Relaxed structures: Fm-3m Pt(100) on Pm-3m TbHg(100)

9 cells of Pt(100) on 5 of TbHg(100), with [01-1] along [012]; the film is strained by −1.0% and −1.0% in the plane and +1.7% along its normal. The learned potential PET-MAD placed the film on the substrate, for up to three pairs of terminations. DFT then relaxed up to 6 Å on each side of the interface, with the rest of the substrate held and the rest of the film rigid, and the same atoms of each slab alone.

The interface (Hg20Pt54Tb20), relaxed in r2SCAN+rVV10:
94
Lattice="3.6946 7.3893 0 -7.3893 3.6946 0 0 0 38.4" pbc="T T F"
Hg -1.849 1.84 6.714
Hg -5.544 5.535 6.714
Hg -1.849 5.535 6.714
Hg 1.845 5.535 6.714
Hg -1.849 9.229 6.714
Tb -3.695 3.689 8.365
Tb -0.001 3.689 8.365
Tb -3.696 7.384 8.365
Tb -0.001 7.384 8.365
Tb -3.695 11.079 8.365
Hg -1.845 1.853 10.245
Hg -5.54 5.548 10.245
Hg -1.845 5.548 10.245
Hg 1.849 5.548 10.245
Hg -1.845 9.242 10.245
Tb 0 0 12.091
Tb -3.695 3.695 12.091
Tb 0 3.695 12.091
Tb -3.695 7.389 12.091
Tb 0 7.389 12.091
Hg -1.847 1.847 13.939
Hg -5.542 5.542 13.939
Hg -1.847 5.542 13.939
Hg 1.847 5.542 13.939
Hg -1.847 9.237 13.939
Tb -3.689 11.068 15.609
Tb 0.021 3.703 15.738
Tb -3.693 3.684 15.754
Tb -3.688 7.377 15.776
Tb -0.013 7.396 15.767
Hg -1.738 1.779 17.401
Hg -5.626 5.447 17.441
Hg 1.923 5.627 17.448
Hg -1.836 5.494 17.524
Hg -1.933 9.319 17.494
Tb -0.049 0.029 19.532
Tb -3.21 3.374 19.585
Tb 0.28 4.08 19.572
Tb -3.894 6.864 19.594
Tb -0.422 7.547 19.584
Pt -6.143 5.964 21.437
Pt 1.368 8.478 21.459
Pt -4.865 8.562 21.508
Pt -1.223 9.756 21.5
Pt -1.254 3.533 21.711
Pt -3.686 4.899 21.737
Pt 0.093 5.979 21.724
Pt -2.335 7.316 21.742
Pt -3.632 10.949 22.075
Pt -3.063 2.93 23.721
Pt 0.695 4.142 23.714
Pt -1.79 5.42 23.727
Pt -4.293 6.702 23.731
Pt -0.508 7.917 23.73
Pt -0.591 1.772 23.794
Pt -5.438 4.229 23.801
Pt 1.855 6.619 23.804
Pt -2.983 9.065 23.811
Pt -1.192 3.584 25.751
Pt -3.627 4.824 25.756
Pt -6.108 6.043 25.781
Pt 0.047 6.018 25.756
Pt -2.386 7.257 25.761
Pt -4.867 8.496 25.783
Pt 1.288 8.496 25.782
Pt -1.165 9.738 25.783
Pt -3.635 10.962 25.768
Pt -0.558 1.728 27.753
Pt -3.021 2.959 27.753
Pt -5.484 4.191 27.753
Pt 0.674 4.191 27.753
Pt -1.789 5.422 27.753
Pt -4.252 6.654 27.753
Pt 1.905 6.654 27.753
Pt -0.558 7.886 27.753
Pt -3.021 9.117 27.753
Pt -1.173 3.575 29.745
Pt -3.636 4.807 29.745
Pt -6.099 6.038 29.745
Pt 0.058 6.038 29.745
Pt -2.405 7.27 29.745
Pt -4.868 8.501 29.745
Pt 1.29 8.501 29.745
Pt -1.173 9.733 29.745
Pt -3.636 10.964 29.745
Pt -0.557 1.729 31.688
Pt -3.02 2.961 31.688
Pt -5.483 4.192 31.688
Pt 0.674 4.192 31.688
Pt -1.789 5.424 31.688
Pt -4.252 6.655 31.688
Pt 1.906 6.655 31.688
Pt -0.557 7.887 31.688
Pt -3.02 9.118 31.688

The strained slab of Fm-3m Pt(100) alone (Pt54), relaxed in r2SCAN+rVV10:
54
Lattice="3.6946 7.3893 0 -7.3893 3.6946 0 0 0 23.04" pbc="T T F"
Pt -1.16 3.555 6.585
Pt -3.623 4.787 6.585
Pt -6.086 6.018 6.585
Pt 0.072 6.018 6.585
Pt -2.391 7.25 6.585
Pt -4.855 8.481 6.585
Pt 1.303 8.481 6.585
Pt -1.16 9.713 6.585
Pt -3.623 10.944 6.585
Pt -0.544 1.708 8.545
Pt -3.007 2.939 8.545
Pt -5.47 4.171 8.545
Pt 0.688 4.171 8.545
Pt -1.775 5.403 8.545
Pt -4.239 6.634 8.545
Pt 1.919 6.634 8.545
Pt -0.544 7.866 8.545
Pt -3.007 9.097 8.545
Pt -1.16 3.555 10.528
Pt -3.623 4.786 10.528
Pt -6.086 6.018 10.528
Pt 0.072 6.018 10.528
Pt -2.391 7.249 10.528
Pt -4.854 8.481 10.528
Pt 1.303 8.481 10.528
Pt -1.16 9.712 10.528
Pt -3.623 10.944 10.528
Pt -0.544 1.707 12.513
Pt -3.007 2.938 12.513
Pt -5.47 4.17 12.513
Pt 0.687 4.17 12.513
Pt -1.776 5.401 12.513
Pt -4.239 6.633 12.513
Pt 1.919 6.633 12.513
Pt -0.544 7.864 12.513
Pt -3.007 9.096 12.513
Pt -1.16 3.554 14.505
Pt -3.623 4.785 14.505
Pt -6.086 6.017 14.505
Pt 0.072 6.017 14.505
Pt -2.391 7.249 14.505
Pt -4.854 8.48 14.505
Pt 1.303 8.48 14.505
Pt -1.16 9.712 14.505
Pt -3.623 10.943 14.505
Pt -0.544 1.708 16.448
Pt -3.007 2.939 16.448
Pt -5.47 4.171 16.448
Pt 0.688 4.171 16.448
Pt -1.775 5.402 16.448
Pt -4.238 6.634 16.448
Pt 1.919 6.634 16.448
Pt -0.544 7.866 16.448
Pt -3.007 9.097 16.448
